Relaxed structures: Pm-3m PrMg(110) on P4mm PbTiO3(100)

3 cells of PrMg(110) on 4 of PbTiO3(100), with [001] along [010]; the film is strained by −0.3% and −0.4% in the plane and +0.3% along its normal. The learned potential PET-MAD placed the film on the substrate, for up to three pairs of terminations. DFT then relaxed up to 6 Å on each side of the interface, with the rest of the substrate held and the rest of the film rigid, and the same atoms of each slab alone.

The interface (15 Mg, 60 O, 20 Pb, 15 Pr and 20 Ti atoms), relaxed in r2SCAN+rVV10:
130
Lattice="3.8953 0 0 0 16.5318 0 0 0 44.8" pbc="T T F"
O 1.945 2.581 6.812
Pb 0.01 3.959 6.824
O 1.945 6.714 6.812
Pb 0.01 8.092 6.824
O 1.945 10.847 6.812
Pb 0.01 12.225 6.824
O 1.945 14.98 6.812
Pb 0.01 16.358 6.824
O 1.941 0.439 8.673
Ti 1.952 2.214 8.66
O 3.893 2.579 8.692
O 1.941 4.572 8.673
Ti 1.952 6.347 8.66
O 3.893 6.712 8.692
O 1.941 8.704 8.673
Ti 1.952 10.479 8.66
O 3.893 10.844 8.692
O 1.941 12.838 8.673
Ti 1.952 14.613 8.66
O 3.893 14.977 8.692
O 1.944 2.558 10.664
Pb 0.008 4.118 10.688
O 1.944 6.691 10.664
Pb 0.008 8.251 10.688
O 1.944 10.824 10.664
Pb 0.008 12.384 10.688
O 1.944 14.957 10.664
Pb 0.008 16.517 10.688
O 1.948 0.443 12.598
Ti 1.948 2.231 12.598
O 0 2.542 12.598
O 1.948 4.576 12.598
Ti 1.948 6.364 12.598
O 0 6.676 12.598
O 1.948 8.709 12.598
Ti 1.948 10.496 12.598
O 0 10.808 12.598
O 1.948 12.842 12.598
Ti 1.948 14.629 12.598
O 0 14.941 12.598
Pb 0 0.016 14.546
O 1.948 2.542 14.546
Pb 0 4.149 14.546
O 1.948 6.676 14.546
Pb 0 8.282 14.546
O 1.948 10.808 14.546
Pb 0 12.415 14.546
O 1.948 14.941 14.546
O 1.948 0.443 16.494
Ti 1.948 2.231 16.494
O 0 2.542 16.494
O 1.948 4.576 16.494
Ti 1.948 6.364 16.494
O 0 6.676 16.494
O 1.948 8.709 16.494
Ti 1.948 10.496 16.494
O 0 10.808 16.494
O 1.948 12.842 16.494
Ti 1.948 14.629 16.494
O 0 14.941 16.494
Pb 0 0.016 18.441
O 1.948 2.542 18.441
Pb 0 4.149 18.441
O 1.948 6.676 18.441
Pb 0 8.282 18.441
O 1.948 10.808 18.441
Pb 0 12.415 18.441
O 1.948 14.941 18.441
O 1.947 0.433 20.448
Ti 1.948 2.257 20.384
O 0 2.535 20.43
O 1.948 4.543 20.44
Ti 1.948 6.343 20.398
O 0 6.683 20.415
Ti 1.948 10.531 20.405
O 0 10.855 20.43
Ti 1.948 14.682 20.369
O 0 14.983 20.445
O 1.948 8.727 20.473
O 1.948 12.875 20.453
Pb 0 0.07 22.209
Pb 0 8.25 22.213
Pb 0 12.491 22.197
Pb 3.895 4.054 22.31
O 1.948 2.49 22.38
O 1.948 6.652 22.366
O 1.948 10.918 22.371
O 1.947 15.011 22.403
Ti 1.947 2.081 24.318
Ti 1.948 6.283 24.298
Ti 1.948 10.658 24.297
Ti 1.948 14.844 24.282
O 0 2.426 24.399
O 0 6.535 24.425
O 1.948 8.793 24.399
O 0 10.85 24.507
O 0 14.799 24.456
O 1.948 4.46 24.574
O 1.948 12.911 24.586
O 1.948 0.29 24.799
Pr 0 8.547 25.897
Pr 0 12.883 26.021
Pr 0 4.069 26.145
Mg 1.948 0.328 26.86
Mg 1.948 6.45 27.551
Mg 1.948 10.673 27.629
Mg 1.948 14.034 28.86
Mg 1.947 2.905 28.986
Mg 1.947 8.524 29.693
Pr 0 0.178 29.773
Pr 3.895 5.559 29.926
Pr 3.895 11.503 29.996
Mg 1.947 0.236 32.6
Pr 3.895 2.992 32.6
Mg 1.947 5.747 32.6
Pr 3.895 8.502 32.6
Mg 1.947 11.258 32.6
Pr 3.895 14.013 32.6
Pr 3.893 0.239 35.407
Mg 1.95 2.995 35.436
Pr 3.893 5.75 35.407
Mg 1.95 8.506 35.436
Pr 3.893 11.26 35.407
Mg 1.95 14.017 35.436
Mg 1.945 0.229 38.138
Mg 1.945 5.74 38.138
Mg 1.945 11.25 38.138
Pr 3.893 2.984 38.16
Pr 3.893 8.495 38.16
Pr 3.893 14.005 38.16

The strained slab of Pm-3m PrMg(110) alone (15 Mg and 15 Pr atoms), relaxed in r2SCAN+rVV10:
30
Lattice="3.8953 0 0 0 16.5318 0 0 0 25.6" pbc="T T F"
Mg 1.954 1.182 7.17
Mg 1.954 6.693 7.17
Mg 1.954 12.202 7.17
Pr 0.006 3.937 7.465
Pr 0.006 9.448 7.461
Pr 0.006 14.958 7.464
Pr 0.006 1.176 9.958
Pr 0.006 6.687 9.958
Pr 0.006 12.197 9.958
Mg 1.954 3.932 10.115
Mg 1.954 9.442 10.113
Mg 1.954 14.953 10.115
Mg 1.954 1.186 12.811
Pr 0.006 3.941 12.811
Mg 1.954 6.697 12.811
Pr 0.006 9.452 12.811
Mg 1.954 12.207 12.811
Pr 0.006 14.963 12.811
Pr 0.005 1.189 15.619
Mg 1.957 3.945 15.648
Pr 0.005 6.699 15.619
Mg 1.957 9.456 15.648
Pr 0.005 12.21 15.619
Mg 1.957 14.966 15.648
Mg 1.952 1.179 18.349
Mg 1.952 6.689 18.349
Mg 1.952 12.2 18.349
Pr 0.005 3.934 18.371
Pr 0.005 9.444 18.371
Pr 0.005 14.955 18.371

The interface (15 Mg, 60 O, 20 Pb, 15 Pr and 20 Ti atoms), relaxed in r2SCAN+rVV10:
130
Lattice="3.8953 0 0 0 16.5318 0 0 0 44.8" pbc="T T F"
O 0.003 2.51 6.634
O 0.003 6.643 6.634
O 0.003 10.776 6.634
O 0.003 14.909 6.634
O 1.948 0.468 6.744
O 1.948 4.601 6.744
O 1.948 8.734 6.744
O 1.948 12.867 6.744
Ti 1.946 2.236 6.822
Ti 1.946 6.369 6.822
Ti 1.946 10.502 6.822
Ti 1.946 14.635 6.822
Pb 0 0.076 8.487
Pb 0 4.209 8.487
Pb 0 8.342 8.487
Pb 0 12.475 8.487
O 1.948 2.512 8.632
O 1.948 6.645 8.632
O 1.948 10.778 8.632
O 1.948 14.911 8.632
O 1.946 0.462 10.598
Ti 1.941 2.227 10.617
O 0.001 2.549 10.595
O 1.946 4.594 10.598
Ti 1.941 6.36 10.617
O 0.001 6.682 10.595
O 1.946 8.727 10.598
Ti 1.941 10.492 10.617
O 0.001 10.815 10.595
O 1.946 12.86 10.598
Ti 1.941 14.626 10.617
O 0.001 14.948 10.595
Pb 0 0.016 12.531
O 1.948 2.542 12.531
Pb 0 4.149 12.531
O 1.948 6.676 12.531
Pb 0 8.282 12.531
O 1.948 10.808 12.531
Pb 0 12.415 12.531
O 1.948 14.941 12.531
O 1.948 0.443 14.479
Ti 1.948 2.231 14.479
O 0 2.542 14.479
O 1.948 4.576 14.479
Ti 1.948 6.364 14.479
O 0 6.676 14.479
O 1.948 8.709 14.479
Ti 1.948 10.496 14.479
O 0 10.808 14.479
O 1.948 12.842 14.479
Ti 1.948 14.629 14.479
O 0 14.941 14.479
Pb 0 0.016 16.426
O 1.948 2.542 16.426
Pb 0 4.149 16.426
O 1.948 6.676 16.426
Pb 0 8.282 16.426
O 1.948 10.808 16.426
Pb 0 12.415 16.426
O 1.948 14.941 16.426
O 1.948 0.443 18.374
Ti 1.948 2.231 18.374
O 0 2.542 18.374
O 1.948 4.576 18.374
Ti 1.948 6.364 18.374
O 0 6.676 18.374
O 1.948 8.709 18.374
Ti 1.948 10.496 18.374
O 0 10.808 18.374
O 1.948 12.842 18.374
Ti 1.948 14.629 18.374
O 0 14.941 18.374
Pb 0.001 0.082 20.247
O 1.949 2.528 20.312
O 1.949 6.669 20.347
O 1.949 10.817 20.335
Pb 0.001 12.406 20.256
O 1.948 14.974 20.268
Pb 0.001 4.136 20.37
Pb 0.001 8.221 20.363
O 1.949 0.415 22.219
O 1.948 12.868 22.227
Ti 1.95 14.665 22.187
O 0.001 14.968 22.193
Ti 1.95 2.206 22.269
O 0.002 2.438 22.26
O 1.95 4.511 22.272
Ti 1.95 6.266 22.328
O 0.002 6.651 22.279
O 1.95 8.795 22.348
Ti 1.95 10.559 22.298
O 0.002 10.903 22.329
Pb 0.006 12.586 24.005
O 1.948 14.984 24.079
Pb 0.002 16.325 24.081
O 1.95 6.698 24.249
Pb 0.004 8.293 24.181
O 1.951 2.363 24.255
O 1.95 11.018 24.279
Pb 0.004 3.767 24.537
Pr 1.955 1.344 26.408
Pr 1.955 6.245 26.497
Pr 1.955 11.329 26.568
Mg 0.013 14.492 27.183
Mg 0.009 8.751 27.465
Mg 0.01 3.652 27.593
Mg 0.012 0.805 29.467
Mg 0.012 6.258 29.611
Mg 0.012 11.742 29.586
Pr 1.962 14.533 29.864
Pr 1.96 9.013 30.047
Pr 1.96 3.505 30.1
Pr 1.96 0.74 32.693
Mg 0.012 3.495 32.693
Pr 1.96 6.25 32.693
Mg 0.012 9.006 32.693
Pr 1.96 11.761 32.693
Mg 0.012 14.516 32.693
Mg 0.015 0.743 35.53
Pr 1.959 3.498 35.501
Mg 0.015 6.254 35.53
Pr 1.959 9.008 35.501
Mg 0.015 11.765 35.53
Pr 1.959 14.519 35.501
Mg 0.011 3.488 38.231
Mg 0.011 8.998 38.231
Mg 0.011 14.509 38.231
Pr 1.959 0.732 38.254
Pr 1.959 6.243 38.254
Pr 1.959 11.753 38.254
